Relaxed surfaces of IrTiO4 (Cmmm)

Miller indices refer to the conventional cell with roughly a = 6.4 Å, b = 6.5 Å, c = 3.1 Å. A slab's termination, or an adsorbate's site, needn't be the most stable one. Unless it was free, the lattice is the bulk crystal's, which may come from another functional.

A (010) slab (6 Ir, 24 O and 6 Ti atoms), relaxed in r2SCAN:
36
Lattice="6.1285 0 0 0 6.4245 0 0 0 23.6731" pbc="T T F"
O 1.532 0 7.357
O 4.596 0 7.357
Ir 0 0 8.529
Ir 3.064 0 8.529
O 0 2.008 8.486
O 3.064 2.008 8.486
O 0 4.417 8.486
O 3.064 4.417 8.486
Ti 1.532 3.212 8.752
Ti 4.596 3.212 8.752
O 1.532 0 9.816
O 4.596 0 9.816
O 1.532 3.212 10.558
O 4.596 3.212 10.558
Ti 1.532 0 11.837
Ti 4.596 0 11.837
O 0 1.223 11.837
O 3.064 1.223 11.837
Ir 0 3.212 11.837
Ir 3.064 3.212 11.837
O 0 5.202 11.837
O 3.064 5.202 11.837
O 1.532 3.212 13.115
O 4.596 3.212 13.115
O 1.532 0 13.857
O 4.596 0 13.857
Ti 1.532 3.212 14.921
Ti 4.596 3.212 14.921
Ir 0 0 15.145
Ir 3.064 0 15.145
O 0 2.008 15.187
O 3.064 2.008 15.187
O 0 4.417 15.187
O 3.064 4.417 15.187
O 1.532 0 16.316
O 4.596 0 16.316

A (010) slab with OH added as an adsorbate (1 H, 6 Ir, 25 O and 6 Ti atoms), relaxed in r2SCAN with the first 22 atoms held:
38
Lattice="6.1285 0 0 0 6.4245 0 0 0 23.6731" pbc="T T F"
O 1.532 0 6.107
O 4.596 0 6.107
O 0 2.008 7.236
O 3.064 2.008 7.236
O 0 4.417 7.236
O 3.064 4.417 7.236
Ir 0 0 7.279
Ir 3.064 0 7.279
Ti 1.532 3.212 7.502
Ti 4.596 3.212 7.502
O 1.532 0 8.566
O 4.596 0 8.566
O 1.532 3.212 9.308
O 4.596 3.212 9.308
Ti 1.532 0 10.587
Ti 4.596 0 10.587
O 0 1.223 10.587
O 3.064 1.223 10.587
Ir 0 3.212 10.587
Ir 3.064 3.212 10.587
O 0 5.202 10.587
O 3.064 5.202 10.587
O 1.532 3.217 11.849
O 4.596 3.239 11.817
O 1.532 6.409 12.585
O 4.596 6.381 12.575
Ti 4.596 3.189 13.627
O 3.13 1.975 13.765
O 6.062 1.975 13.765
Ir 6.123 0 13.856
O 3.081 4.435 13.895
O 6.112 4.435 13.895
Ir 3.07 6.424 13.856
Ti 1.531 3.232 13.987
O 4.596 0.011 15.033
O 1.532 0.085 15.024
O 1.532 2.884 15.746
H 1.534 2 16.139

A (010) slab with O2H added as an adsorbate (1 H, 6 Ir, 26 O and 6 Ti atoms), relaxed in r2SCAN with the first 22 atoms held:
39
Lattice="6.1285 0 0 0 6.4245 0 0 0 23.6731" pbc="T T F"
O 1.532 0 6.107
O 4.596 0 6.107
O 0 2.008 7.236
O 3.064 2.008 7.236
O 0 4.417 7.236
O 3.064 4.417 7.236
Ir 0 0 7.279
Ir 3.064 0 7.279
Ti 1.532 3.212 7.502
Ti 4.596 3.212 7.502
O 1.532 0 8.566
O 4.596 0 8.566
O 1.532 3.212 9.308
O 4.596 3.212 9.308
Ti 1.532 0 10.587
Ti 4.596 0 10.587
O 0 1.223 10.587
O 3.064 1.223 10.587
Ir 0 3.212 10.587
Ir 3.064 3.212 10.587
O 0 5.202 10.587
O 3.064 5.202 10.587
O 4.589 3.221 11.836
O 1.533 3.22 11.852
O 1.576 6.39 12.567
O 4.59 6.399 12.563
O 6.123 1.934 13.598
Ti 4.683 3.193 13.696
O 6.102 4.456 13.732
Ti 1.587 3.19 13.849
Ir 0.021 6.415 13.807
O 3.102 1.981 13.89
O 3.106 4.417 13.932
Ir 3.086 6.409 13.872
O 1.526 0.013 14.998
O 4.644 0.058 15.023
O 0.972 3.048 15.659
O 5.681 3.027 15.853
H 5.56 2.149 16.256
